Relaxed point defects in LaTaO4 (P21/c)

Each is one defect in a periodic cell, named by the atoms that it adds and removes. Nearby atoms may have rearranged, and its site needn't be the most stable one. Unless it was free, the lattice is the bulk crystal's, which may come from another functional.

One interstitial Co atom (CoLa8O32Ta8, charge +3), loosely relaxed in r2SCAN:
49
Lattice="7.6702 -5.5761 0.0112 -7.6702 -5.5761 -0.0112 1.5603 -5.5761 -7.6627" pbc="T T T"
O -1.05 -9.471 -7.268
O 6.637 -9.283 -7.241
La -0.398 -7.175 -6.979
La 0.27 -12.609 -6.935
O -4.739 -11.152 -6.826
O 2.524 -11.187 -6.602
O 2.049 -7.873 -6.469
O 2.232 -13.844 -6.401
Ta 3.716 -12.591 -6.072
O -2.063 -11.726 -6.041
O 5.371 -11.562 -5.978
Ta 3.964 -7.095 -6.009
O 4.448 -8.899 -5.509
O -3.068 -8.775 -5.449
Ta -1.476 -9.9 -5.262
Ta 6.255 -9.845 -5.333
O 0.09 -5.529 -5.215
O 0.165 -11.074 -5.037
O -0.272 -8.464 -4.89
O 7.458 -8.423 -4.909
La 2 -9.701 -4.728
La 2.091 -4.364 -4.69
O 3.296 -11.998 -4.197
O 3.538 -6.487 -4.233
O -1.817 -10.282 -3.376
O -1.781 -4.571 -3.443
La -0.642 -12.507 -3.162
La -0.503 -6.855 -3.104
O -5.656 -8.469 -2.884
O 1.99 -8.337 -2.811
O 1.521 -5.728 -2.621
Ta -4.592 -6.995 -2.379
Ta 3.122 -6.86 -2.275
O 1.309 -11.551 -2.073
O -2.963 -7.955 -2.063
O 4.81 -7.901 -2.068
O -3.838 -5.175 -1.681
O 3.886 -5.175 -1.556
Ta -2.249 -4.173 -1.531
Ta -2.112 -9.701 -1.426
O -0.557 -8.495 -1.336
O -0.401 -2.731 -1.234
O -0.916 -5.478 -1.115
La 1.532 -9.473 -0.765
O 6.734 -5.635 -0.828
La 1.413 -4.208 -0.811
O -5.231 -7.547 -0.409
O 2.692 -7.328 -0.363
Co 0.68 -1.235 -0.436

One interstitial Co atom (CoLa8O32Ta8, charge +1, atomic moments summing to 2 μB), loosely relaxed in r2SCAN:
49
Lattice="7.6702 -5.5761 0.0112 -7.6702 -5.5761 -0.0112 1.5603 -5.5761 -7.6627" pbc="T T T"
O -1.081 -9.378 -7.285
O 6.581 -9.21 -7.271
Co 0.88 -15.528 -7.095
La 0.202 -12.609 -6.902
La 0.093 -7.218 -6.926
O -5.049 -11.143 -6.683
O 2.561 -11.212 -6.588
O 2.162 -13.882 -6.368
O 2.171 -8.243 -6.358
Ta 3.761 -7.056 -6.164
Ta 3.787 -12.604 -6.103
O -2.214 -11.626 -6.077
O 5.448 -11.61 -5.994
O -3.148 -8.838 -5.504
O 4.502 -8.831 -5.46
Ta -1.482 -9.889 -5.386
Ta 6.198 -9.797 -5.351
O 0.217 -5.383 -5.282
O 0.123 -11.058 -5.085
O -0.299 -8.446 -4.873
O 7.303 -8.342 -4.83
La 2.101 -9.869 -4.57
La 2.23 -4.287 -4.489
O 3.371 -12.098 -4.219
O 3.439 -6.469 -4.24
O -1.798 -4.7 -3.453
O -1.886 -10.241 -3.442
La -0.472 -6.918 -3.064
La -0.521 -12.396 -3.033
O -5.862 -8.299 -2.771
O 1.858 -8.264 -2.787
O 1.427 -5.663 -2.57
O 1.459 -11.214 -2.477
Ta -4.655 -6.887 -2.303
Ta 3.071 -6.841 -2.328
O -2.926 -7.859 -2.238
O 4.679 -7.941 -2.199
O 3.693 -5.027 -1.65
Ta -2.275 -9.644 -1.604
O -3.852 -5.145 -1.629
Ta -2.166 -4.143 -1.59
O -0.635 -2.921 -1.288
O -0.56 -8.622 -1.25
O -0.989 -5.564 -1.072
O 6.417 -5.627 -0.988
La 1.748 -9.564 -0.724
La 1.352 -4.089 -0.726
O -5.037 -7.455 -0.407
O 2.665 -7.329 -0.388

One interstitial Co atom (CoLa8O32Ta8, charge -1), loosely relaxed in r2SCAN:
49
Lattice="7.6702 -5.5761 0.0112 -7.6702 -5.5761 -0.0112 1.5603 -5.5761 -7.6627" pbc="T T T"
Co 5.32 -8.506 -7.4
O -1.05 -9.211 -7.279
O 6.822 -9.563 -7.202
La 0.236 -12.627 -6.889
La 0.244 -6.971 -6.943
O 2.633 -11.16 -6.618
O -5.137 -11.136 -6.602
O 2.2 -13.808 -6.357
O 2.208 -8.224 -6.334
Ta 3.797 -12.604 -6.097
O -2.248 -11.49 -6.056
Ta 3.758 -6.984 -6.071
O 5.498 -11.637 -5.988
O -3.14 -8.804 -5.469
O 4.645 -8.752 -5.488
Ta 6.268 -9.874 -5.263
Ta -1.469 -9.786 -5.342
O 0.15 -11.021 -5.13
O 0.193 -5.5 -5.039
O -0.24 -8.37 -4.908
O 7.448 -8.418 -4.829
La 2.116 -9.881 -4.552
La 2.145 -4.269 -4.55
O 3.366 -12.033 -4.257
O 3.38 -6.475 -4.206
O -1.812 -10.204 -3.468
O -1.816 -4.678 -3.403
La -0.497 -12.342 -3.066
La -0.503 -6.848 -3.085
O -5.756 -8.323 -2.777
O 1.788 -8.313 -2.779
O -2.816 -7.879 -2.677
O 1.517 -11.247 -2.551
O 1.469 -5.65 -2.502
O 4.663 -7.967 -2.271
Ta -4.5 -6.949 -2.28
Ta 3.023 -6.9 -2.254
O 3.881 -5.213 -1.669
Ta -2.282 -9.545 -1.563
O -3.8 -5.195 -1.584
Ta -2.215 -4.068 -1.482
O -0.637 -2.812 -1.299
O -0.672 -8.375 -1.25
O -0.96 -11.018 -1.123
O -0.974 -5.467 -1.008
La 1.27 -9.666 -0.757
La 1.307 -4.041 -0.751
O 2.627 -7.432 -0.389
O -5.179 -7.272 -0.421

One interstitial Co atom (CoLa8O32Ta8, atomic moments summing to 1.1 μB), loosely relaxed in r2SCAN:
49
Lattice="7.6702 -5.5761 0.0112 -7.6702 -5.5761 -0.0112 1.5603 -5.5761 -7.6627" pbc="T T T"
Co 5.384 -8.477 -7.479
O -1.074 -9.222 -7.276
O 6.811 -9.548 -7.201
La 0.336 -12.604 -6.886
La 0.235 -6.969 -6.941
O 2.616 -11.188 -6.624
O -5.128 -11.148 -6.599
O 2.228 -13.831 -6.36
O 2.218 -8.222 -6.348
Ta 3.822 -12.614 -6.109
O -2.23 -11.542 -6.053
O 5.493 -11.613 -5.993
Ta 3.741 -6.974 -6.032
O -3.131 -8.805 -5.455
O 4.637 -8.756 -5.472
Ta -1.464 -9.802 -5.353
Ta 6.269 -9.869 -5.22
O 0.155 -11.021 -5.129
O 0.187 -5.494 -5.04
O -0.244 -8.383 -4.913
O 7.455 -8.414 -4.839
La 2.115 -9.865 -4.554
La 2.141 -4.259 -4.542
O 3.366 -12.031 -4.262
O 3.381 -6.458 -4.2
O -1.82 -10.22 -3.469
O -1.827 -4.681 -3.398
La -0.505 -12.352 -3.071
La -0.502 -6.862 -3.087
O -5.782 -8.313 -2.753
O 1.789 -8.3 -2.773
O 1.512 -11.243 -2.566
O -2.83 -7.875 -2.647
O 1.461 -5.649 -2.501
O 4.651 -7.964 -2.279
Ta -4.521 -6.924 -2.331
Ta 3.018 -6.889 -2.239
Ta -2.248 -9.576 -1.589
O -3.823 -5.187 -1.584
O 3.86 -5.186 -1.636
Ta -2.247 -4.059 -1.477
O -0.668 -2.802 -1.29
O -0.667 -8.384 -1.249
O -0.95 -11.028 -1.123
O -0.976 -5.446 -1.015
La 1.283 -9.669 -0.763
La 1.21 -4.065 -0.765
O 2.644 -7.436 -0.383
O -5.113 -7.289 -0.407

One interstitial Co atom (CoLa8O32Ta8, charge +2, atomic moments summing to 2.9 μB), loosely relaxed in r2SCAN:
49
Lattice="7.6702 -5.5761 0.0112 -7.6702 -5.5761 -0.0112 1.5603 -5.5761 -7.6627" pbc="T T T"
O -1.07 -9.415 -7.271
O 6.624 -9.28 -7.244
La 0.251 -12.636 -6.93
La -0.263 -7.168 -6.93
O -4.888 -11.183 -6.736
O 2.549 -11.184 -6.583
O 2.232 -13.83 -6.384
O 2.164 -8.117 -6.437
Ta 3.744 -12.591 -6.079
O -2.115 -11.689 -6.03
O 5.417 -11.574 -6.001
Ta 3.904 -7.123 -6.047
O -3.089 -8.789 -5.47
O 4.512 -8.874 -5.411
Ta -1.487 -9.895 -5.304
Ta 6.265 -9.852 -5.33
O 0.121 -5.529 -5.189
O 0.148 -11.082 -5.061
O -0.263 -8.47 -4.881
O 7.471 -8.431 -4.894
La 2.038 -9.784 -4.633
La 2.112 -4.347 -4.642
O 3.352 -12.016 -4.204
O 3.499 -6.49 -4.226
O -1.854 -10.259 -3.411
O -1.752 -4.603 -3.427
La -0.696 -12.461 -3.19
La -0.498 -6.882 -3.079
O -5.654 -8.435 -2.819
O 1.918 -8.307 -2.778
O 1.483 -5.697 -2.596
Ta -4.552 -6.962 -2.348
Ta 3.094 -6.846 -2.294
O 1.346 -11.469 -2.221
O -2.88 -7.898 -2.171
O 4.759 -7.897 -2.13
O -3.837 -5.136 -1.682
O 3.817 -5.122 -1.579
Ta -2.156 -9.689 -1.46
Ta -2.201 -4.14 -1.535
O -0.556 -8.521 -1.294
O -0.528 -2.801 -1.249
O -0.94 -5.505 -1.075
O 6.617 -5.627 -0.964
La 1.414 -4.189 -0.769
La 1.544 -9.486 -0.716
Co 0.697 -1.258 -0.564
O -5.021 -7.526 -0.391
O 2.681 -7.329 -0.365

One interstitial Co atom (CoLa8O32Ta8, charge +4, atomic moments summing to 1 μB), loosely relaxed in r2SCAN:
49
Lattice="7.6702 -5.5761 0.0112 -7.6702 -5.5761 -0.0112 1.5603 -5.5761 -7.6627" pbc="T T T"
O -1.042 -9.455 -7.275
O 6.636 -9.284 -7.245
La -0.447 -7.145 -7
La 0.271 -12.599 -6.937
O -4.784 -11.186 -6.849
O 2.503 -11.2 -6.599
O 2.073 -7.869 -6.47
O 2.224 -13.851 -6.403
Ta 3.708 -12.597 -6.067
O -2.078 -11.702 -6.071
O 5.352 -11.552 -5.969
Ta 3.981 -7.109 -5.985
O 4.447 -8.901 -5.511
O -3.08 -8.775 -5.455
Ta -1.476 -9.88 -5.269
Ta 6.261 -9.841 -5.34
O 0.08 -5.529 -5.215
O 0.143 -11.076 -5.023
O -0.272 -8.447 -4.906
O 7.456 -8.417 -4.907
La 1.986 -9.704 -4.746
La 2.082 -4.368 -4.692
O 3.272 -11.999 -4.196
O 3.571 -6.487 -4.221
O -1.821 -10.267 -3.38
O -1.804 -4.546 -3.439
La 6.972 -6.922 -3.178
La -0.514 -6.841 -3.114
O -5.645 -8.508 -2.872
O 2.042 -8.369 -2.805
O 1.537 -5.757 -2.616
Ta -4.579 -7.04 -2.405
Ta 3.136 -6.87 -2.273
O -2.946 -7.951 -2.08
O 1.294 -11.597 -2.035
O 4.854 -7.906 -2.008
O -3.906 -5.206 -1.664
O 3.904 -5.188 -1.543
Ta -2.339 -4.22 -1.539
Ta -2.1 -9.699 -1.432
O -0.556 -8.478 -1.342
O -0.252 -2.609 -1.191
O -0.933 -5.437 -1.125
La 1.511 -9.439 -0.753
O 6.753 -5.625 -0.844
La 1.477 -4.262 -0.791
Co 0.72 -1.239 -0.462
O -5.222 -7.553 -0.41
O 2.688 -7.319 -0.358

One interstitial Mg atom (La8MgO32Ta8, charge +2), loosely relaxed in r2SCAN:
49
Lattice="7.6702 -5.5761 0.0112 -7.6702 -5.5761 -0.0112 1.5603 -5.5761 -7.6627" pbc="T T T"
O -1.157 -9.421 -7.315
O 6.651 -9.224 -7.265
Mg 1.043 -15.52 -7.226
La 0.143 -12.551 -6.869
La -0.056 -7.257 -6.946
O -4.969 -11.068 -6.768
O 2.506 -11.176 -6.542
O 2.119 -13.889 -6.39
O 2.111 -8.174 -6.343
Ta 3.731 -7.071 -6.207
Ta 3.726 -12.57 -6.097
O -2.239 -11.61 -6.103
O 5.416 -11.607 -5.922
O -3.178 -8.844 -5.57
O 4.48 -8.842 -5.513
O 0.276 -5.231 -5.533
Ta -1.52 -9.904 -5.35
Ta 6.19 -9.782 -5.363
O 0.104 -11.037 -5.039
O -0.337 -8.446 -4.879
O 7.227 -8.279 -4.819
La 2.08 -9.818 -4.541
La 2.254 -4.277 -4.47
O 3.426 -6.491 -4.252
O 3.305 -12.114 -4.213
O -1.689 -4.725 -3.461
O -1.948 -10.269 -3.448
La -0.464 -12.357 -2.982
La -0.449 -7.028 -2.97
O -5.909 -8.309 -2.772
O 1.845 -8.285 -2.699
O 1.414 -5.669 -2.626
O 1.528 -11.177 -2.363
Ta 3.05 -6.833 -2.361
O -2.928 -7.884 -2.278
Ta -4.679 -6.914 -2.317
O 4.588 -8.032 -2.138
O -3.697 -5.271 -1.654
O 3.636 -5.009 -1.653
Ta -2.341 -9.637 -1.615
Ta -2.069 -4.171 -1.638
O -0.639 -2.896 -1.264
O -0.603 -8.688 -1.23
O -0.898 -5.559 -1.039
O 6.357 -5.618 -0.951
La 1.341 -4.127 -0.717
La 2.282 -9.579 -0.592
O -5.03 -7.502 -0.408
O 2.649 -7.229 -0.356

One interstitial Zn atom (La8O32Ta8Zn), loosely relaxed in r2SCAN:
49
Lattice="7.6702 -5.5761 0.0112 -7.6702 -5.5761 -0.0112 1.5603 -5.5761 -7.6627" pbc="T T T"
Zn 5.016 -10.574 -7.437
O 6.66 -9.389 -7.273
O -1.13 -9.153 -7.269
La 0.238 -12.629 -6.909
La 0.309 -6.973 -6.843
O 2.265 -11.275 -6.601
O -5.125 -11.185 -6.638
O 2.251 -13.816 -6.414
O 2.247 -8.271 -6.347
O -2.273 -11.452 -6.161
Ta 3.766 -12.476 -6.13
Ta 3.813 -7.018 -6.146
O 5.729 -11.89 -5.633
Ta -1.517 -9.75 -5.411
O -3.153 -8.743 -5.411
O 4.709 -8.54 -5.284
Ta 6.208 -9.823 -5.231
O 0.019 -11.067 -5.102
O 0.224 -5.376 -5.043
O -0.186 -8.444 -4.882
O 7.445 -8.396 -4.881
La 1.974 -9.882 -4.579
La -5.504 -9.782 -4.585
O 3.339 -11.994 -4.231
O 3.355 -6.396 -4.241
O -1.856 -10.16 -3.46
O -1.885 -4.593 -3.398
La -0.657 -6.789 -3.179
La -0.64 -12.398 -3.121
O -5.921 -8.281 -2.765
O 1.793 -8.316 -2.784
O 1.368 -11.233 -2.531
O 1.371 -5.663 -2.511
Ta 2.94 -6.872 -2.38
O 4.61 -7.9 -2.309
Ta -4.724 -6.873 -2.292
O -3.014 -7.848 -2.24
O 3.828 -5.098 -1.688
Ta -2.136 -9.597 -1.619
O -3.996 -5.07 -1.58
Ta -2.38 -4.007 -1.495
O -0.627 -8.386 -1.336
O -0.787 -2.758 -1.264
O 6.659 -5.476 -1.075
O -1.142 -5.434 -1.065
La 0.988 -4.068 -0.768
La 1.36 -9.601 -0.706
O -5.062 -7.433 -0.404
O 2.669 -7.35 -0.397

One interstitial Zn atom (La8O32Ta8Zn, charge +1, atomic moments summing to 0.7 μB), loosely relaxed in r2SCAN:
49
Lattice="7.6702 -5.5761 0.0112 -7.6702 -5.5761 -0.0112 1.5603 -5.5761 -7.6627" pbc="T T T"
Zn 4.986 -10.43 -7.565
O 6.674 -9.369 -7.252
O -1.153 -9.229 -7.282
La 0.219 -12.616 -6.912
La 0.241 -6.968 -6.899
O 2.498 -11.266 -6.609
O -5.069 -11.204 -6.596
O 2.175 -13.875 -6.358
O 2.162 -8.256 -6.354
Ta 3.81 -7.069 -6.163
Ta 3.722 -12.675 -6.138
O -2.214 -11.594 -6.05
O 5.484 -11.611 -6.035
Ta -1.458 -9.782 -5.398
O -3.181 -8.853 -5.43
O 4.58 -8.822 -5.438
O 0.137 -10.974 -5.162
Ta 6.27 -9.796 -5.164
O 0.175 -5.423 -5.053
O -0.331 -8.311 -4.939
O 7.392 -8.335 -4.844
La 2.172 -9.875 -4.57
La 2.222 -4.312 -4.537
O 3.413 -12.119 -4.232
O 3.373 -6.515 -4.241
O -1.742 -10.138 -3.443
O -1.85 -4.714 -3.401
La -0.546 -12.317 -3.107
La -0.497 -6.838 -3.082
O -5.957 -8.298 -2.787
O 1.677 -8.296 -2.808
O 1.459 -11.228 -2.607
O 1.498 -5.619 -2.489
O 4.463 -8.167 -2.443
Ta 2.965 -6.95 -2.356
Ta -4.689 -6.941 -2.32
O -3.023 -7.969 -2.215
O 4.145 -5.421 -1.658
Ta -2.066 -9.623 -1.581
O -3.953 -5.209 -1.542
Ta -2.397 -4.083 -1.495
O -0.605 -8.365 -1.256
O -0.918 -2.701 -1.314
O -0.808 -10.991 -1.054
O -1.079 -5.449 -1.047
La 0.903 -3.979 -0.799
La 1.356 -9.687 -0.737
O 2.629 -7.468 -0.392
O -5.112 -7.448 -0.417

One interstitial Zn atom (La20O80Ta20Zn, charge +2), relaxed in r2SCAN:
121
Lattice="6.1098 -5.5761 7.6739 -9.2305 0 7.6515 -7.6702 -11.1523 -0.0112" pbc="T T T"
O -2.642 -3.725 0.372
La -1.351 -1.511 0.745
O -6.628 -11.19 1.049
O -7.054 -8.218 1.298
Ta -5.438 -7.059 1.493
O -3.757 -6.044 1.579
O -4.71 -3.278 2.136
O -4.692 -8.827 2.204
Ta -3.004 -4.301 2.313
O -9.114 -11.082 2.533
O -1.424 -5.496 2.542
O -1.822 -2.858 2.772
La -7.132 -9.888 3.073
La 0.546 -4.271 3.084
La -6.807 -4.287 3.269
O -5.809 -12.065 3.437
O -5.796 -6.519 3.429
O -11.11 -10.289 4.224
O -3.398 -10.251 4.241
O -3.445 -4.648 4.2
La -9.744 -6.854 4.562
La -2.055 -6.894 4.613
La -2.098 -1.287 4.581
O -7.392 -8.309 4.863
O 0.326 -8.279 4.856
O -7.416 -2.727 4.905
O 0.279 -2.723 4.901
O -7.797 -11.243 5.113
O -7.776 -5.674 5.098
O -0.125 -5.653 5.105
Ta 1.515 -6.824 5.309
Ta -6.193 -12.451 5.354
Ta -6.203 -6.896 5.358
O -4.543 -2.329 5.409
Ta -6.207 -1.29 5.382
O -4.515 -13.456 5.473
O -4.477 -7.868 5.464
Ta -3.817 -9.648 6.046
O -5.483 -5.087 6.001
O 2.18 -5.077 6.049
O -13.142 -10.687 6.059
O -5.485 -10.648 6.058
Ta -11.461 -9.684 6.123
Ta -3.793 -4.083 6.127
Ta 3.876 -4.116 6.122
O -9.871 -8.457 6.332
O -2.21 -14.056 6.398
O -2.116 -8.595 6.399
O -2.199 -2.891 6.368
O -10.259 -11.098 6.609
O -10.21 -5.528 6.605
O -2.602 -5.525 6.576
O -2.702 -11.139 6.749
La -7.894 -9.643 6.908
La 0.269 -9.586 6.878
La -0.205 -4.064 6.927
La -7.861 -4.049 6.935
O -6.584 -7.441 7.249
O -6.564 -13.004 7.276
O 1.068 -7.362 7.262
O -6.592 -1.857 7.268
O -11.841 -9.29 8.048
O -4.208 -14.951 8.071
O -4.125 -9.245 8.068
O -4.179 -3.727 8.052
La -3.064 -12.845 8.398
La -10.565 -12.673 8.404
Zn -2.171 -9.975 8.36
La -10.578 -7.094 8.39
La -2.943 -6.981 8.41
O -8.168 -11.203 8.701
O -0.426 -11.098 8.678
O -0.587 -5.673 8.709
O -8.185 -5.618 8.706
O -8.581 -13.845 8.946
O -8.59 -8.249 8.934
O -8.594 -2.673 8.939
O -0.998 -8.376 8.951
Ta -14.663 -12.616 9.18
Ta -6.979 -12.631 9.179
O -12.991 -11.604 9.24
Ta 0.647 -7.06 9.195
Ta -6.991 -7.034 9.158
O -5.319 -6.017 9.235
O -5.28 -11.631 9.349
O 2.296 -6.076 9.318
O -6.264 -14.42 9.881
Ta -12.251 -9.845 9.922
O -6.281 -8.837 9.862
O -6.275 -3.25 9.878
Ta -4.622 -15.47 10.001
O -2.838 -10.901 10.025
Ta -4.624 -9.798 10.01
Ta -4.601 -4.241 9.971
O -10.665 -11.066 10.205
O -2.994 -5.446 10.219
O -11.093 -13.962 10.448
O -11.051 -8.432 10.44
O -3.503 -8.317 10.438
O -3.425 -14.028 10.473
La -8.674 -15.457 10.746
La -8.698 -9.877 10.716
O -7.399 -12.078 11.082
O 0.236 -6.555 11.089
O -7.338 -6.456 11.075
O -4.878 -10.245 11.894
O -4.984 -4.659 11.89
La -3.65 -6.831 12.242
La -11.3 -12.416 12.281
O -8.989 -13.877 12.528
O -9.327 -11.216 12.818
O -1.679 -5.651 12.797
Ta -7.749 -12.485 12.98
O -6.09 -13.503 13.074
O -6.098 -7.917 13.115
O -6.941 -10.73 13.67
Ta -5.278 -9.667 13.818
O -3.736 -8.45 14.05
O -4.17 -5.537 14.271
La -9.442 -15.206 14.584
O -8.161 -13.023 14.915

One interstitial C atom (CLa8O32Ta8, charge +2), loosely relaxed in r2SCAN:
49
Lattice="7.6702 -5.5761 0.0112 -7.6702 -5.5761 -0.0112 1.5603 -5.5761 -7.6627" pbc="T T T"
La -0.701 -7.004 -7.351
O -1.134 -9.435 -7.313
O 6.61 -9.256 -7.221
La 0.286 -12.589 -6.901
C 1.672 -6.896 -6.663
O 2.527 -11.218 -6.568
O 2.565 -5.907 -6.591
O 2.169 -13.897 -6.379
O 2.2 -8.02 -6.245
Ta 3.718 -12.655 -6.084
O -1.995 -11.675 -6
Ta 4.173 -7.164 -5.996
O 5.318 -11.535 -5.937
O -3.173 -8.881 -5.496
O 4.508 -8.894 -5.376
Ta -1.399 -9.757 -5.333
Ta 6.358 -9.84 -5.329
O 0.157 -5.448 -5.186
O 0.191 -10.939 -5.04
O -0.377 -8.238 -5.047
O 7.437 -8.357 -4.818
La 2.2 -9.964 -4.458
La 2.14 -4.231 -4.513
O 3.307 -12.188 -4.189
O 3.532 -6.474 -4.214
O -1.83 -10.13 -3.424
O -1.807 -4.668 -3.445
La -0.504 -6.854 -3.127
La -0.525 -12.379 -3.033
O 1.819 -8.291 -2.77
O -5.852 -8.347 -2.691
O 1.502 -5.625 -2.558
O 1.441 -11.25 -2.483
Ta 3.04 -6.868 -2.32
O -2.96 -7.862 -2.208
Ta -4.638 -6.912 -2.227
O 4.702 -7.9 -2.12
O -3.906 -5.132 -1.681
Ta -2.194 -4.166 -1.567
Ta -2.195 -9.604 -1.524
O 3.896 -5.226 -1.485
O -0.611 -8.401 -1.279
O -0.673 -2.9 -1.266
O -0.95 -5.53 -1.078
O -0.985 -11.01 -1.046
La 1.324 -9.611 -0.741
La 1.26 -4.091 -0.732
O -5 -7.462 -0.294
O 2.673 -7.416 -0.347

One interstitial C atom (CLa8O32Ta8, charge +4), loosely relaxed in r2SCAN:
49
Lattice="7.6702 -5.5761 0.0112 -7.6702 -5.5761 -0.0112 1.5603 -5.5761 -7.6627" pbc="T T T"
O -1.142 -9.672 -7.33
O 6.544 -9.2 -7.292
La -0.713 -7.401 -7.23
La 0.219 -12.61 -6.909
C 1.282 -5.478 -6.786
O 2.585 -11.132 -6.59
O -5.087 -11.004 -6.579
O 2.237 -13.806 -6.424
O 2.144 -8.111 -6.324
Ta 3.716 -12.563 -6.102
Ta 3.782 -7.154 -6.104
O -2.212 -11.718 -5.98
O 5.489 -11.588 -5.853
O 0.503 -5.438 -5.752
Ta 6.142 -9.766 -5.453
O -3.105 -8.824 -5.446
O 4.51 -8.823 -5.39
Ta -1.525 -9.978 -5.305
O 0.108 -11.137 -5.053
O -0.338 -8.467 -5.025
O 7.469 -8.511 -4.89
La 1.945 -9.813 -4.599
La -5.325 -9.593 -4.41
O 3.222 -12.2 -4.206
O 3.458 -6.399 -4.24
O -1.629 -4.716 -3.525
O -1.789 -10.292 -3.33
La -0.331 -6.91 -3.166
La 7.084 -6.98 -3.099
O 1.8 -8.184 -2.78
O -6.081 -8.232 -2.703
O 1.565 -5.538 -2.568
O 1.284 -11.178 -2.463
Ta 3.128 -6.805 -2.388
O -3.207 -8.02 -2.285
Ta -4.859 -6.773 -2.294
O 4.659 -8.013 -2.211
O -3.963 -5.084 -1.813
Ta -2.187 -4.291 -1.677
Ta -2.312 -9.469 -1.595
O 4.029 -5.314 -1.463
O -0.637 -8.536 -1.372
O -0.977 -5.666 -1.171
O -0.797 -2.951 -1.237
La 1.602 -9.438 -0.784
La 1.207 -4.01 -0.716
O -5.109 -7.342 -0.367
O 2.815 -7.385 -0.293
O 6.965 -5.544 -0.312

One interstitial C atom (CLa8O32Ta8), loosely relaxed in r2SCAN:
49
Lattice="7.6702 -5.5761 0.0112 -7.6702 -5.5761 -0.0112 1.5603 -5.5761 -7.6627" pbc="T T T"
O -1.06 -9.293 -7.281
O 6.606 -9.127 -7.27
La 0.191 -12.536 -6.981
La 0.414 -7.108 -6.932
O -5.135 -11.254 -6.665
O 2.289 -11.316 -6.665
O 2.071 -13.939 -6.491
O 2.309 -8.354 -6.386
Ta 3.628 -12.767 -6.254
O 5.674 -12.387 -6.231
C 5.157 -11.216 -6.231
Ta 3.841 -7.022 -6.198
O -2.207 -11.548 -6.145
O -3.291 -8.964 -5.498
Ta -1.517 -9.806 -5.321
Ta 6.292 -9.596 -5.254
O 4.634 -8.601 -5.298
O 0.037 -5.425 -5.185
O 0.043 -11.033 -5.075
O -0.087 -13.842 -4.869
O -0.276 -8.415 -4.897
La 2.109 -9.966 -4.633
La 2.093 -4.294 -4.612
O 3.399 -12.145 -4.31
O 3.412 -6.406 -4.257
O -1.84 -4.573 -3.47
O -1.915 -10.197 -3.435
La -0.629 -12.362 -3.074
La -0.613 -6.809 -3.146
O 1.888 -8.351 -2.881
O -5.795 -8.379 -2.776
O 1.412 -11.29 -2.589
O 1.401 -5.685 -2.603
Ta -4.659 -6.915 -2.365
Ta 2.998 -6.88 -2.402
O -2.97 -7.873 -2.267
O 4.692 -7.852 -2.197
O -3.897 -5.116 -1.697
Ta -2.281 -9.616 -1.484
O 3.749 -5.13 -1.542
Ta -2.283 -4.04 -1.497
O -0.648 -8.428 -1.393
O -0.621 -2.861 -1.304
O -1.049 -5.473 -1.145
O 6.62 -5.458 -1.027
La 1.261 -9.66 -0.832
La 1.325 -4.158 -0.747
O 2.448 -7.434 -0.495
O -5.033 -7.422 -0.438

One interstitial C atom (CLa8O32Ta8, charge -2), loosely relaxed in r2SCAN:
49
Lattice="7.6702 -5.5761 0.0112 -7.6702 -5.5761 -0.0112 1.5603 -5.5761 -7.6627" pbc="T T T"
O 6.684 -9.331 -7.307
O -1.087 -9.234 -7.313
La 0.351 -12.833 -6.952
La 0.167 -7.085 -6.969
O 2.29 -5.75 -6.67
O 2.486 -11.282 -6.65
O 2.04 -8.329 -6.498
O 2.338 -13.97 -6.441
O -2.75 -11.107 -6.269
Ta 3.827 -12.606 -6.158
O 5.45 -11.575 -6.18
Ta 3.685 -7.135 -6.154
Ta -1.562 -9.842 -5.469
Ta 6.212 -9.813 -5.416
C 4.309 -8.973 -5.442
O -0.118 -11.204 -5.263
O -3.021 -8.561 -5.261
O 5.366 -7.938 -5.168
O 0.028 -5.609 -5.085
O 7.742 -8.585 -4.898
O -0.224 -8.497 -4.877
La 1.925 -9.882 -4.637
La 2.042 -4.39 -4.62
O 3.351 -12.014 -4.262
O 3.256 -6.506 -4.227
O -1.913 -10.288 -3.502
O -1.775 -4.611 -3.427
La 6.984 -6.991 -3.198
La -0.612 -6.9 -3.13
O -5.744 -8.412 -2.798
O 1.829 -8.396 -2.768
O 1.33 -11.35 -2.601
O 1.345 -5.737 -2.46
Ta -4.668 -6.899 -2.386
Ta 2.967 -6.929 -2.321
O -2.971 -7.901 -2.244
O 4.68 -7.882 -2.212
O -3.971 -5.084 -1.703
Ta -2.236 -9.739 -1.63
O 3.721 -5.119 -1.623
Ta -2.234 -4.14 -1.577
O -0.599 -8.588 -1.36
O -0.62 -2.988 -1.382
O 6.533 -5.645 -1.165
O -1.215 -5.653 -1.039
La 1.424 -9.808 -0.723
La 1.43 -4.042 -0.697
O 2.63 -7.475 -0.405
O -5.087 -7.37 -0.449

One interstitial C atom (CLa8O32Ta8, charge +1, atomic moments summing to 0.7 μB), loosely relaxed in r2SCAN:
49
Lattice="7.6702 -5.5761 0.0112 -7.6702 -5.5761 -0.0112 1.5603 -5.5761 -7.6627" pbc="T T T"
O -1.111 -9.312 -7.281
O 6.222 -9.187 -7.176
La 0.298 -12.694 -6.883
C 4.904 -8.882 -6.893
La 0.262 -7.163 -6.93
O 2.609 -11.258 -6.671
O -5.156 -11.171 -6.536
O 2.269 -13.884 -6.37
O 2.266 -8.307 -6.41
Ta 3.773 -7.028 -6.251
Ta 3.834 -12.657 -6.2
O 5.574 -11.678 -6.053
O -2.204 -11.638 -6.042
O 4.688 -8.963 -5.5
Ta -1.46 -9.875 -5.405
O -3.105 -8.839 -5.405
O 0.12 -11.089 -5.16
Ta 6.409 -10.089 -5.14
O 0.265 -5.624 -5.052
O -0.232 -8.484 -4.896
O 7.501 -8.542 -4.88
La 2.092 -9.897 -4.606
La 2.253 -4.305 -4.529
O 3.429 -12.043 -4.294
O 3.415 -6.602 -4.253
O -1.856 -10.223 -3.43
O -1.771 -4.776 -3.394
La -0.557 -12.482 -3.113
La -0.452 -7.015 -2.99
O -5.882 -8.275 -2.814
O 1.755 -8.334 -2.766
O 1.33 -11.184 -2.719
O 1.427 -5.726 -2.547
Ta 3.026 -6.956 -2.35
Ta -4.704 -6.816 -2.407
O 4.713 -7.951 -2.287
O -3.115 -7.94 -2.134
O -3.953 -4.979 -1.827
Ta -2.306 -9.729 -1.643
O 3.716 -5.154 -1.642
Ta -2.27 -4.118 -1.49
O -0.678 -2.899 -1.3
O -0.736 -8.554 -1.189
O -1.1 -5.574 -1.031
O 6.506 -5.552 -0.987
La 1.306 -4.095 -0.807
La 1.356 -9.786 -0.749
O -5.361 -6.807 -0.587
O 2.686 -7.504 -0.413
